Relaxed structures from a DFT study of the reaction Si-Si + HF → Si-F + H-Si of one molecule with one Si-Si bond in amorphous SiOₓ with x = 1.5 (modelled as Si44O66)

They can include metastable forms, forms that only their symmetry keeps from distorting, and reference structures, such as a clean host or a free molecule. Many lattices were held, and may come from another functional. Learned potentials proposed many of the starting structures, and made any amorphous part.

A cell of the film with the gas or its products, at a minimum along the reaction's path (1 F, 1 H, 66 O and 44 Si atoms), relaxed in r2SCAN+rVV10:
112
Lattice="11.9118 0.0779 0.0449 0.0777 11.8658 0.1888 0.0449 0.1892 12.0088" pbc="T T T"
H 0.417 0.38 0.141
O 3.545 1.624 0.173
O 10.382 9.335 0.22
O 1.794 11.506 0.244
Si 9.924 3.233 0.3
O 6.16 8.8 0.294
F 11.521 0.967 0.379
O 6.155 1.214 0.409
O 8.827 4.396 0.683
O 2.99 5.13 0.66
O 1.709 7.415 0.777
O 5.051 3.564 0.941
Si 7.249 9.822 1.034
Si 8.571 5.933 1.119
O 9.932 6.861 1.167
Si 10.581 8.338 1.522
Si 1.994 10.579 1.624
Si 6.503 11.894 1.69
Si 3.939 4.426 1.751
Si 1.018 8.427 1.839
O 3.618 10.426 1.77
O 0.69 2.791 1.976
Si 10.987 2.611 2.213
O 7.559 0.582 2.561
O 7.851 6.009 2.576
O 4.715 5.505 2.661
O 3.065 3.552 2.788
O 9.764 8.974 2.794
Si 4.609 11.228 2.821
O 1.468 11.486 2.874
O 10.807 1.191 3.007
Si 8.139 9.139 3.128
O 3.758 0.668 3.214
Si 1.69 2.856 3.262
O 10.506 3.8 3.258
O 1.555 8.105 3.357
Si 2.189 0.634 3.737
Si 7.56 7.015 3.832
O 4.855 10.198 4.072
Si 4.75 5.917 4.227
Si 8.1 11.937 4.244
O 7.928 10.307 4.268
O 0.948 3.726 4.441
O 6.028 6.9 4.359
Si 10.206 0.733 4.462
O 3.35 6.616 4.631
Si 11.27 4.174 4.656
Si 2.437 7.954 4.724
O 11.103 5.771 4.841
O 8.548 6.58 5.049
O 7.061 0.819 5.159
O 4.954 4.674 5.222
Si 3.921 9.68 5.323
O 11.204 11.41 5.308
Si 10.024 6.648 5.667
O 10.621 8.16 5.707
O 8.468 3.019 5.79
Si 10.073 2.615 5.877
O 3.862 2.419 5.983
O 1.375 7.856 5.965
Si 2.422 11.426 6
Si 7.079 2.2 6.056
Si 5.134 3.425 6.214
O 4.984 9.09 6.426
Si 0.205 10.834 6.535
Si 11.916 8.585 6.629
Si 3.11 1.374 6.982
O 9.976 6.068 7.183
O 10.48 2.203 7.404
O 6.994 1.8 7.625
O 1.876 2.186 7.683
O 5.143 3.879 7.792
Si 5.375 9.018 7.99
O 11.581 11.633 7.954
O 4.191 0.979 8.149
O 11.634 7.909 8.099
O 8.911 0.195 8.17
Si 10.415 0.842 8.29
O 6.974 9.179 8.278
Si 10.385 6.93 8.499
O 4.839 7.633 8.634
O 4.578 10.23 8.708
Si 7.586 0.919 8.817
O 9.094 7.77 8.936
Si 1.815 2.856 9.156
O 0.536 3.815 9.279
Si 4.703 3.941 9.343
Si 4.846 11.691 9.315
O 3.097 3.801 9.424
Si 7.98 8.775 9.523
O 6.442 11.854 9.543
O 10.799 5.931 9.675
O 10.679 1.276 9.825
O 5.142 5.367 9.932
O 8.124 1.824 10.046
Si 4.847 6.942 10.119
O 1.831 1.626 10.222
O 8.806 10.047 10.154
O 5.308 2.833 10.391
Si 11.894 4.989 10.381
O 3.99 11.76 10.685
O 3.397 7.174 10.805
Si 9.485 1.556 10.932
O 1.159 5.837 10.912
Si 2.784 0.797 11.216
Si 6.684 7.819 11.238
O 11.196 4.2 11.575
Si 9.132 10.398 11.72
Si 2.331 6.476 11.798
O 9.355 11.994 11.893
Si 5.075 2.472 11.968
O 7.598 6.726 12.026

A cell of the film with the gas or its products, at a minimum along the reaction's path (1 F, 1 H, 66 O and 44 Si atoms), relaxed in r2SCAN+rVV10:
112
Lattice="11.9118 0.0779 0.0449 0.0777 11.8658 0.1888 0.0449 0.1892 12.0088" pbc="T T T"
O 3.533 1.816 0.118
Si 9.968 3.235 0.237
O 6.084 1.097 0.283
O 1.705 11.846 0.278
O 3.297 4.757 0.37
O 6.248 8.789 0.359
O 8.785 4.293 0.677
H 1.752 8.788 0.712
O 5.29 3.424 1.109
Si 8.503 5.836 1.112
O 9.876 6.723 1.093
Si 7.314 9.858 1.064
O 1.599 6.455 1.208
Si 10.598 8.164 1.44
Si 4.114 4.37 1.709
Si 1.045 7.923 1.682
Si 1.731 11.189 1.741
Si 6.384 11.855 1.658
F 0.423 10.274 1.799
O 3.212 10.56 1.997
O 0.766 2.898 2.051
Si 11.057 2.759 2.188
O 4.764 5.592 2.542
O 7.344 0.601 2.604
O 7.837 5.974 2.592
O 9.834 8.839 2.735
O 1.348 0.262 2.798
O 10.711 1.308 2.85
O 3.138 3.718 2.813
Si 4.468 11.255 2.834
Si 8.236 9.14 3.103
O 10.53 3.93 3.211
O 1.584 8.19 3.211
O 3.869 0.792 3.304
Si 1.758 3.097 3.35
Si 7.536 7.046 3.8
Si 2.338 0.951 3.914
Si 4.74 5.973 4.129
O 4.827 10.215 4.056
O 8.06 10.33 4.234
Si 8.074 11.974 4.221
Si 10.19 0.839 4.336
O 5.983 6.998 4.279
O 0.955 4.018 4.436
O 3.319 6.64 4.524
Si 11.25 4.334 4.628
Si 2.4 7.985 4.608
O 11.005 5.916 4.796
O 4.992 4.729 5.129
O 8.449 6.634 5.086
O 7.112 0.815 5.233
O 11.231 11.55 5.188
Si 3.886 9.688 5.305
O 8.461 3.084 5.728
Si 9.938 6.763 5.661
O 10.512 8.285 5.668
Si 10.069 2.696 5.794
O 1.285 7.899 5.807
O 3.878 2.521 5.968
Si 2.461 11.488 6.019
Si 7.101 2.241 6.07
Si 5.169 3.513 6.179
Si 0.203 10.939 6.421
Si 11.872 8.694 6.502
O 4.89 9.091 6.467
Si 3.132 1.461 6.962
O 9.967 6.189 7.18
O 10.446 2.227 7.313
O 1.832 2.239 7.574
O 7.062 1.913 7.665
O 5.206 4.004 7.751
O 11.549 11.674 7.859
O 11.619 8.081 8.006
Si 5.237 9.113 8.052
O 8.896 0.218 8.165
Si 10.398 0.881 8.22
O 4.198 1.172 8.165
O 6.839 9.195 8.371
Si 10.399 7.093 8.461
O 4.478 10.413 8.642
Si 7.578 0.941 8.829
O 4.589 7.836 8.807
O 9.087 7.9 8.905
Si 1.782 2.973 9.016
O 0.482 3.918 9.061
O 3.093 3.881 9.252
Si 4.695 4.056 9.291
Si 4.779 11.835 9.316
O 6.385 11.928 9.52
O 10.892 6.141 9.647
Si 7.923 8.806 9.558
O 10.698 1.337 9.748
O 5.036 5.508 9.879
O 8.128 1.727 10.136
O 1.777 1.825 10.156
Si 11.891 5.037 10.242
Si 4.723 7.051 10.238
O 8.705 10.109 10.194
O 5.325 2.997 10.39
O 3.886 11.922 10.662
O 1.276 5.663 10.82
Si 9.549 1.511 10.918
O 3.338 7.203 11.095
Si 2.701 1.016 11.189
Si 6.665 7.793 11.281
O 11.111 4.229 11.372
Si 9.197 10.385 11.737
Si 5.124 2.508 11.942
Si 2.382 6.138 11.871
O 9.653 11.947 11.907
O 7.498 6.607 12.031
O 10.395 9.347 12.148

A cell of the film after the reaction (1 F, 1 H, 66 O and 44 Si atoms), relaxed in r2SCAN+rVV10:
112
Lattice="11.9118 0.0779 0.0449 0.0777 11.8658 0.1888 0.0449 0.1892 12.0088" pbc="T T T"
O 1.643 0.05 0.08
O 3.523 1.905 0.092
Si 9.922 3.246 0.251
O 6.235 8.87 0.314
O 10.399 9.17 0.254
O 6.091 1.27 0.39
O 3.065 5.121 0.513
O 8.733 4.318 0.643
O 1.782 7.398 0.826
O 5.155 3.669 0.969
Si 7.314 9.917 1.038
Si 8.423 5.853 1.091
O 9.781 6.752 1.125
F 0.859 9.808 1.323
Si 6.35 0.075 1.48
Si 10.549 8.15 1.548
Si 1.862 10.998 1.578
Si 3.969 4.514 1.696
O 3.401 10.518 1.755
O 0.69 2.823 1.968
Si 0.808 7.36 2.143
Si 10.984 2.71 2.2
H 0.71 5.928 2.535
O 7.386 0.636 2.639
O 4.636 5.655 2.62
O 7.734 5.962 2.565
O 3.067 3.657 2.726
Si 4.505 11.242 2.749
O 9.762 8.87 2.802
O 10.718 1.261 2.907
O 1.39 11.716 2.933
Si 8.15 9.153 3.113
O 3.757 0.726 3.183
Si 1.71 2.967 3.246
O 10.502 3.892 3.233
O 1.563 8.145 3.382
Si 2.216 0.778 3.781
Si 7.515 7.03 3.793
O 4.778 10.21 3.992
Si 4.726 5.974 4.208
O 7.962 10.32 4.263
Si 8.055 11.959 4.264
Si 10.174 0.789 4.387
O 0.947 3.837 4.409
O 5.994 6.966 4.359
Si 11.266 4.253 4.641
O 3.342 6.64 4.711
Si 2.425 7.984 4.762
O 11.083 5.841 4.855
O 8.527 6.619 5.004
O 5.006 4.676 5.115
O 11.193 11.485 5.238
O 7.094 0.796 5.276
Si 3.9 9.75 5.308
O 8.461 3.061 5.745
Si 9.986 6.718 5.656
O 10.591 8.228 5.683
Si 10.066 2.66 5.824
O 3.877 2.476 5.914
O 1.353 7.899 5.995
Si 2.413 11.512 6.001
Si 7.099 2.228 6.099
Si 5.158 3.467 6.162
O 5.007 9.272 6.424
Si 0.185 10.903 6.469
Si 11.887 8.659 6.603
Si 3.094 1.487 6.947
O 9.932 6.159 7.179
O 10.45 2.227 7.351
O 1.875 2.369 7.588
O 7.071 1.934 7.701
O 5.157 3.966 7.725
O 11.551 11.672 7.899
Si 5.34 9.187 8.005
O 4.17 1.128 8.127
O 11.581 8.025 8.085
O 8.89 0.221 8.184
Si 10.395 0.877 8.253
O 6.924 9.358 8.364
Si 10.333 7.048 8.482
O 4.804 7.783 8.6
O 4.483 10.368 8.716
Si 7.572 0.941 8.853
O 9.032 7.891 8.872
Si 1.812 3.071 9.047
O 0.529 4.034 9.147
O 3.118 3.977 9.337
Si 4.73 4.074 9.281
Si 4.763 11.832 9.319
O 6.369 11.939 9.527
Si 7.964 8.88 9.558
O 10.74 6.081 9.688
O 10.695 1.337 9.777
O 5.183 5.51 9.832
O 1.785 1.876 10.134
Si 4.819 7.066 10.069
O 8.12 1.69 10.181
O 8.838 10.11 10.221
Si 11.846 5.106 10.327
O 5.351 2.997 10.36
O 3.349 7.236 10.727
O 3.891 11.974 10.67
Si 9.551 1.509 10.948
O 1.103 5.903 10.939
Si 2.706 1.08 11.178
Si 6.662 7.87 11.242
O 11.131 4.228 11.454
Si 2.343 6.509 11.758
Si 9.263 10.387 11.785
Si 5.103 2.618 11.936
O 7.443 6.655 12.004
O 9.697 11.958 11.963

A cell of the film with the gas or its products, at a minimum along the reaction's path (1 F, 1 H, 66 O and 44 Si atoms), relaxed in r2SCAN+rVV10:
112
Lattice="11.9118 0.0779 0.0449 0.0777 11.8658 0.1888 0.0449 0.1892 12.0088" pbc="T T T"
O 3.494 1.546 0.087
Si 9.788 3.296 0.199
O 6.118 8.938 0.255
O 10.314 9.343 0.255
O 6.085 1.295 0.508
O 3.557 5.902 0.5
O 1.644 7.698 0.479
O 8.703 4.47 0.573
O 4.884 3.633 0.755
Si 8.499 5.981 1.131
O 9.889 6.864 1.149
Si 7.173 9.927 1.089
Si 3.989 4.733 1.509
Si 10.551 8.331 1.533
Si 6.305 0.111 1.62
Si 1.882 10.731 1.595
O 0.326 2.952 1.698
Si 1.008 8.523 1.748
O 3.48 10.561 1.951
O 2.615 4.166 2.098
Si 10.699 2.675 2.186
O 7.503 0.605 2.64
O 7.875 6.004 2.635
O 4.858 5.297 2.724
O 1.344 11.85 2.672
Si 1.498 3.264 2.772
O 9.727 8.952 2.809
O 10.698 1.228 2.945
Si 4.472 11.363 2.984
Si 8.105 9.141 3.145
O 1.693 8.066 3.168
Si 2.014 1.15 3.348
O 10.253 3.823 3.272
O 3.595 0.787 3.433
Si 7.511 7.028 3.864
O 0.827 4.022 4.064
Si 4.754 5.861 4.229
O 4.835 10.327 4.187
O 5.953 6.939 4.312
O 7.92 10.295 4.301
Si 8.105 11.92 4.291
Si 10.232 0.703 4.445
O 3.306 6.51 4.527
Si 11.175 4.223 4.578
Si 2.468 7.903 4.601
F 1.237 1.295 4.782
H 2.179 11.041 4.751
O 10.902 5.77 4.913
O 7.104 0.795 5.24
O 8.388 6.605 5.171
O 4.985 4.689 5.291
O 11.268 11.397 5.276
Si 4.025 9.547 5.394
O 1.3 7.842 5.748
O 10.509 8.163 5.718
O 8.53 2.997 5.816
Si 9.873 6.667 5.77
Si 10.138 2.575 5.851
O 3.91 2.391 5.951
Si 7.128 2.203 6.091
Si 5.168 3.404 6.231
Si 2.506 11.114 6.218
O 5.233 8.97 6.343
Si 11.889 8.562 6.516
Si 0.198 10.774 6.542
Si 3.118 1.314 6.883
O 9.869 6.163 7.316
O 10.558 2.169 7.377
O 1.897 2.156 7.594
O 7.019 1.84 7.668
O 5.176 3.877 7.798
Si 5.563 8.947 7.919
O 4.188 0.866 8.047
O 11.727 7.905 8.008
O 11.557 11.571 7.955
O 8.913 0.192 8.123
Si 10.423 0.817 8.268
O 7.141 9.182 8.271
O 5.086 7.521 8.503
Si 10.483 7.012 8.568
O 4.662 10.102 8.629
Si 7.572 0.855 8.794
Si 1.831 2.809 9.079
O 9.296 7.911 9.168
Si 4.837 11.59 9.226
O 0.578 3.798 9.292
Si 4.705 3.934 9.335
O 3.107 3.75 9.37
O 6.428 11.776 9.457
Si 8.052 8.845 9.606
O 11.048 6.052 9.708
O 10.649 1.277 9.806
O 5.073 5.367 9.968
Si 4.824 6.969 10.017
O 1.825 1.556 10.105
O 8.056 1.674 10.1
O 5.309 2.792 10.345
O 8.737 10.194 10.263
Si 0.088 4.9 10.381
O 3.26 7.337 10.362
O 3.974 11.686 10.583
Si 9.46 1.559 10.911
Si 2.739 0.703 11.115
O 1.329 5.648 11.114
Si 6.615 7.904 11.248
O 11.095 4.222 11.503
Si 2.414 6.74 11.615
Si 9.118 10.506 11.828
Si 4.994 2.46 11.911
O 9.538 12.073 12.026
O 7.463 6.83 12.136
O 1.834 11.59 12.123

A cell of the film after the reaction (1 F, 1 H, 66 O and 44 Si atoms), relaxed in r2SCAN+rVV10:
112
Lattice="11.9118 0.0779 0.0449 0.0777 11.8658 0.1888 0.0449 0.1892 12.0088" pbc="T T T"
O 3.493 1.636 0.135
Si 9.811 3.304 0.189
O 6.13 8.921 0.239
O 1.74 11.511 0.204
O 10.319 9.344 0.253
O 6.086 1.268 0.445
O 3.418 5.71 0.487
O 1.662 7.658 0.502
O 8.698 4.452 0.564
O 5 3.643 0.802
Si 8.491 5.975 1.089
O 9.887 6.849 1.129
Si 7.182 9.915 1.069
Si 4.026 4.686 1.549
Si 10.544 8.315 1.52
Si 6.299 0.102 1.573
Si 1.872 10.688 1.603
O 0.415 3.007 1.693
Si 1.004 8.489 1.748
O 3.49 10.543 1.874
Si 10.773 2.739 2.161
O 2.813 3.971 2.313
O 7.473 0.621 2.606
O 7.82 6.021 2.57
O 4.867 5.456 2.668
Si 1.552 3.165 2.838
O 9.713 8.919 2.798
O 1.342 11.663 2.82
O 10.758 1.29 2.92
Si 4.474 11.319 2.932
Si 8.092 9.129 3.133
O 10.32 3.883 3.247
O 1.678 8.054 3.182
Si 2 1.03 3.405
O 3.572 0.657 3.494
Si 7.511 7.001 3.848
O 0.873 3.9 4.137
O 4.829 10.251 4.106
Si 4.749 5.851 4.229
Si 8.094 11.935 4.248
O 7.926 10.308 4.266
Si 10.216 0.737 4.385
O 5.998 6.858 4.426
Si 11.215 4.211 4.591
O 3.322 6.529 4.56
Si 2.462 7.907 4.615
F 1.343 1.12 4.881
O 11.028 5.772 4.922
O 8.48 6.544 5.069
O 7.103 0.785 5.219
O 4.878 4.567 5.181
O 11.229 11.395 5.168
Si 3.955 9.616 5.344
Si 9.935 6.657 5.715
O 10.529 8.167 5.67
Si 10.102 2.59 5.832
O 8.493 3.001 5.784
O 1.311 7.853 5.774
O 3.899 2.261 5.974
Si 7.101 2.192 6.073
Si 5.11 3.343 6.198
O 5.128 9.114 6.381
Si 0.177 10.809 6.427
Si 11.883 8.59 6.5
Si 2.49 11.024 6.58
Si 3.128 1.268 7.017
O 9.873 6.164 7.26
O 10.507 2.197 7.364
O 1.912 2.176 7.646
O 6.994 1.833 7.653
O 5.101 3.866 7.754
O 11.518 11.601 7.844
Si 5.536 9.025 7.935
H 2.494 10.249 7.867
O 11.694 7.934 7.991
O 8.894 0.206 8.136
Si 10.41 0.826 8.234
O 4.23 0.943 8.192
O 7.133 9.228 8.225
Si 10.449 7.024 8.518
O 5.054 7.583 8.485
Si 7.576 0.906 8.813
O 4.729 10.158 8.768
Si 1.82 2.847 9.115
O 9.251 7.915 9.097
O 0.542 3.812 9.266
Si 4.682 3.956 9.309
O 3.081 3.81 9.409
Si 4.866 11.647 9.359
Si 8.039 8.871 9.559
O 6.457 11.852 9.585
O 10.968 6.046 9.663
O 10.681 1.261 9.776
O 5.1 5.394 9.898
Si 4.835 6.989 9.989
O 8.112 1.778 10.066
O 1.822 1.613 10.165
O 8.759 10.186 10.24
O 5.296 2.834 10.341
Si 11.952 5.005 10.376
O 3.289 7.332 10.407
O 3.967 11.727 10.699
Si 9.502 1.572 10.886
O 1.268 5.712 11.019
Si 2.725 0.772 11.193
Si 6.627 7.911 11.205
O 11.096 4.259 11.495
Si 2.391 6.704 11.603
Si 9.125 10.503 11.804
Si 5.017 2.495 11.912
O 9.53 12.076 11.987
O 7.497 6.823 12.05

A cell of the film with the gas or its products, at a minimum along the reaction's path (1 F, 1 H, 66 O and 44 Si atoms), relaxed in r2SCAN+rVV10:
112
Lattice="11.9118 0.0779 0.0449 0.0777 11.8658 0.1888 0.0449 0.1892 12.0088" pbc="T T T"
O 3.533 1.621 0.172
Si 9.949 3.245 0.194
O 6.247 8.859 0.234
O 10.428 9.268 0.194
O 1.773 11.499 0.211
O 6.145 1.23 0.394
O 8.837 4.38 0.607
O 2.997 5.171 0.6
O 1.789 7.492 0.715
O 5.036 3.579 0.9
Si 7.325 9.885 0.988
Si 8.6 5.915 1.086
O 9.982 6.806 1.158
Si 10.626 8.287 1.509
Si 1.948 10.615 1.574
Si 3.933 4.46 1.693
Si 6.483 11.903 1.667
Si 1.054 8.444 1.809
O 3.572 10.394 1.761
O 0.659 2.749 1.883
Si 10.954 2.624 2.14
O 7.876 5.975 2.543
O 7.479 0.606 2.593
O 4.708 5.515 2.629
O 3.016 3.606 2.714
O 9.789 8.934 2.765
Si 4.59 11.2 2.766
O 10.737 1.217 2.93
O 1.45 11.512 2.85
O 3.773 0.671 3.144
Si 1.682 2.833 3.149
O 10.477 3.865 3.114
Si 8.162 9.135 3.074
O 1.607 8.096 3.315
Si 2.215 0.632 3.692
Si 7.567 7.012 3.775
O 4.873 10.21 4.041
Si 4.759 5.914 4.198
O 7.931 10.282 4.232
Si 8.054 11.915 4.246
O 6.041 6.893 4.313
Si 10.156 0.734 4.398
O 0.874 3.692 4.359
Si 11.166 4.214 4.548
O 3.368 6.612 4.63
Si 2.472 7.968 4.694
O 11.083 5.807 4.753
O 8.553 6.619 5.011
O 7.038 0.755 5.212
O 4.977 4.662 5.182
O 11.167 11.41 5.214
Si 3.948 9.701 5.305
H 0.843 2.619 5.391
Si 10.032 6.694 5.617
O 8.364 3.038 5.666
O 10.641 8.196 5.656
F 0.541 1.769 5.782
Si 9.967 2.628 5.783
O 3.789 2.45 5.916
O 1.391 7.891 5.921
Si 2.436 11.438 5.956
Si 7.028 2.176 6.053
Si 5.088 3.412 6.186
O 5.026 9.135 6.409
Si 0.196 10.884 6.441
Si 11.935 8.633 6.577
Si 3.118 1.381 6.959
O 10.011 6.107 7.131
O 10.289 2.267 7.344
O 7.043 1.854 7.646
O 2.001 2.23 7.78
O 5.069 3.863 7.767
O 11.559 11.718 7.836
O 4.29 0.95 8.011
O 11.663 7.954 8.049
Si 5.407 9.05 7.974
Si 10.375 0.889 8.197
O 6.999 9.266 8.274
O 8.974 12.037 8.34
Si 10.406 6.987 8.444
O 4.928 7.628 8.584
O 4.557 10.206 8.728
Si 7.573 0.889 8.804
O 9.122 7.851 8.846
Si 1.844 2.945 9.208
O 0.567 3.923 9.208
Si 4.716 3.966 9.34
Si 4.819 11.696 9.273
O 3.111 3.903 9.517
Si 8.026 8.839 9.493
O 6.419 11.838 9.517
O 10.787 5.999 9.643
O 10.694 1.342 9.722
O 5.248 5.378 9.891
O 8.107 1.714 10.093
Si 4.919 6.95 10.073
O 8.865 10.093 10.155
O 1.754 1.762 10.307
Si 11.905 5.07 10.327
O 5.307 2.83 10.366
O 3.899 11.861 10.582
O 3.45 7.167 10.724
Si 9.532 1.546 10.866
O 1.147 5.929 10.883
Si 2.701 0.833 11.22
Si 6.747 7.852 11.199
O 11.225 4.232 11.508
Si 2.364 6.532 11.736
Si 9.246 10.426 11.714
Si 5.053 2.47 11.943
O 9.644 12.004 11.899
O 7.647 6.757 12.003

A cell of the film with the gas or its products, at a minimum along the reaction's path (1 F, 1 H, 66 O and 44 Si atoms), relaxed in r2SCAN+rVV10:
112
Lattice="11.9118 0.0779 0.0449 0.0777 11.8658 0.1888 0.0449 0.1892 12.0088" pbc="T T T"
O 3.511 1.68 0.107
Si 9.965 3.257 0.203
O 6.228 8.865 0.228
O 10.407 9.301 0.195
O 1.753 11.546 0.222
O 6.119 1.249 0.378
O 8.86 4.402 0.611
O 2.966 5.185 0.594
O 1.717 7.495 0.693
O 5.036 3.62 0.85
Si 7.296 9.901 0.983
Si 8.599 5.933 1.091
O 9.97 6.84 1.156
Si 10.606 8.323 1.512
Si 1.932 10.65 1.582
Si 3.92 4.465 1.669
Si 6.463 11.926 1.657
Si 1.03 8.472 1.799
O 3.558 10.431 1.753
O 0.671 2.713 1.892
Si 10.967 2.61 2.147
O 7.875 5.992 2.548
O 7.48 0.621 2.567
O 4.688 5.531 2.6
O 3.046 3.564 2.676
O 9.765 8.966 2.766
Si 4.575 11.228 2.767
O 10.723 1.182 2.897
O 1.446 11.538 2.867
O 10.47 3.82 3.141
Si 8.137 9.157 3.069
O 3.763 0.694 3.157
Si 1.674 2.888 3.18
O 1.605 8.12 3.296
Si 2.202 0.678 3.703
Si 7.544 7.034 3.771
O 4.863 10.219 4.026
O 0.919 3.883 4.247
Si 4.739 5.927 4.168
O 7.905 10.306 4.224
Si 8.055 11.937 4.224
O 6.01 6.918 4.285
Si 10.161 0.739 4.383
Si 11.229 4.226 4.539
O 3.347 6.614 4.612
O 11.019 5.816 4.734
Si 2.458 7.971 4.678
O 8.502 6.658 5.03
O 4.968 4.671 5.146
O 7.042 0.792 5.183
O 11.17 11.412 5.21
Si 3.949 9.694 5.289
Si 9.994 6.701 5.613
O 8.42 3.046 5.683
O 10.616 8.202 5.656
F 0.495 1.789 5.802
Si 10.033 2.641 5.772
O 3.866 2.44 5.948
O 1.373 7.896 5.901
Si 2.441 11.43 5.947
Si 7.07 2.204 6.033
Si 5.144 3.445 6.165
O 5.029 9.132 6.394
Si 0.19 10.886 6.44
H 0.93 2.113 6.639
Si 11.918 8.632 6.564
Si 3.167 1.358 6.937
O 9.977 6.118 7.13
O 10.326 2.262 7.345
O 7.017 1.846 7.621
O 1.912 2.225 7.649
O 5.146 3.922 7.738
O 11.556 11.71 7.845
O 11.657 7.949 8.037
Si 5.403 9.065 7.962
O 4.206 1.011 8.134
Si 10.368 0.883 8.2
O 6.993 9.268 8.275
O 8.963 12.048 8.328
Si 10.399 6.986 8.437
O 4.902 7.662 8.594
O 4.556 10.249 8.679
Si 7.566 0.907 8.791
O 9.128 7.858 8.872
Si 1.835 2.913 9.143
O 0.562 3.886 9.191
Si 4.731 3.977 9.296
Si 4.815 11.702 9.31
O 3.122 3.842 9.38
Si 8.02 8.845 9.499
O 6.414 11.859 9.518
O 10.794 5.979 9.617
O 10.686 1.334 9.726
O 5.176 5.397 9.891
O 8.105 1.747 10.068
Si 4.894 6.977 10.081
O 1.802 1.678 10.177
O 8.844 10.112 10.153
O 5.321 2.853 10.332
Si 11.913 5.056 10.305
O 3.933 11.797 10.652
O 1.174 5.915 10.823
O 3.439 7.219 10.751
Si 9.52 1.569 10.863
Si 2.712 0.823 11.204
Si 6.738 7.855 11.201
O 11.245 4.23 11.499
Si 2.341 6.548 11.728
Si 9.219 10.449 11.714
Si 5.048 2.503 11.909
O 9.604 12.03 11.9
O 7.635 6.76 12.007

A cell of the film with the gas or its products, at a minimum along the reaction's path (1 F, 1 H, 66 O and 44 Si atoms), relaxed in r2SCAN+rVV10:
112
Lattice="11.9118 0.0779 0.0449 0.0777 11.8658 0.1888 0.0449 0.1892 12.0088" pbc="T T T"
O 3.467 1.516 0.135
O 7.529 6.593 0.142
O 10.391 9.24 0.193
Si 9.901 3.268 0.284
O 6.231 8.921 0.308
O 6.095 1.214 0.448
O 8.793 4.413 0.71
O 2.858 4.965 0.682
O 1.661 7.265 0.84
O 4.916 3.466 1.028
Si 7.348 9.947 1.006
Si 8.553 5.941 1.215
O 9.939 6.822 1.233
Si 2.028 10.455 1.343
Si 10.585 8.305 1.543
O 3.624 10.271 1.723
Si 6.506 11.925 1.737
Si 3.826 4.364 1.823
Si 1.008 8.384 1.805
O 0.582 2.886 2.086
Si 10.898 2.676 2.238
O 1.437 11.547 2.42
O 4.635 5.502 2.633
O 7.475 0.682 2.662
O 7.865 6.052 2.694
O 9.777 8.986 2.801
Si 4.598 11.094 2.758
O 10.746 1.203 2.941
O 3.003 3.589 2.971
O 3.73 0.564 3.073
Si 2.126 0.817 3.105
Si 8.158 9.239 3.106
O 10.26 3.828 3.223
O 1.541 8.197 3.342
Si 1.53 3.088 3.462
Si 7.427 7.165 3.825
O 0.756 4.485 4.002
Si 8.041 0.16 4.123
O 4.835 10.149 4.073
Si 4.673 5.971 4.184
O 5.85 7.083 4.191
O 7.971 10.389 4.275
Si 10.253 0.837 4.47
Si 11.107 4.503 4.471
O 10.618 6.034 4.601
O 3.237 6.58 4.622
Si 2.365 7.945 4.72
H 1.951 11.794 4.747
F 1.368 2.487 5.034
O 5.05 4.818 5.245
O 8.225 6.905 5.228
O 7.137 0.901 5.284
Si 3.942 9.587 5.331
O 11.31 11.558 5.334
Si 9.766 6.864 5.678
Si 10.18 2.796 5.799
O 8.552 3.145 5.76
O 10.467 8.334 5.78
O 3.98 2.506 5.857
O 1.248 7.897 5.915
Si 7.179 2.34 6.102
Si 2.516 11.358 6.112
Si 5.205 3.534 6.207
O 5.003 8.956 6.415
Si 11.832 8.66 6.638
Si 0.231 10.906 6.587
Si 3.18 1.496 6.839
O 9.893 6.163 7.137
O 10.597 2.348 7.323
O 2.005 2.305 7.616
O 7.153 2.036 7.701
O 5.113 3.919 7.806
O 4.285 1.029 7.962
Si 5.373 8.991 7.992
O 11.675 11.773 7.987
O 9.018 0.322 8.098
O 11.602 7.944 8.096
Si 10.502 1.015 8.24
O 6.965 9.144 8.317
Si 10.363 6.949 8.482
O 4.564 10.281 8.548
O 4.793 7.679 8.738
Si 7.664 0.958 8.763
O 9.102 7.781 9.011
Si 1.874 2.884 9.117
Si 4.915 11.739 9.128
O 0.557 3.788 9.256
O 6.52 11.821 9.286
Si 4.717 3.977 9.375
O 3.107 3.866 9.478
O 10.799 5.884 9.584
Si 7.993 8.806 9.567
O 10.699 1.481 9.777
O 5.215 5.39 9.958
O 1.872 1.591 10.098
O 8.829 10.113 10.139
O 8.095 1.664 10.152
Si 4.871 6.951 10.205
Si 11.891 4.972 10.328
O 5.277 2.85 10.434
O 4.144 11.865 10.527
Si 9.525 1.569 10.926
O 1.147 5.835 10.851
O 3.433 7.093 10.934
Si 2.805 0.707 11.065
Si 6.708 7.874 11.309
O 11.163 4.221 11.536
Si 9.245 10.434 11.697
Si 2.298 6.371 11.829
O 1.983 11.405 11.912
O 9.707 11.991 11.889
Si 4.982 2.427 11.99
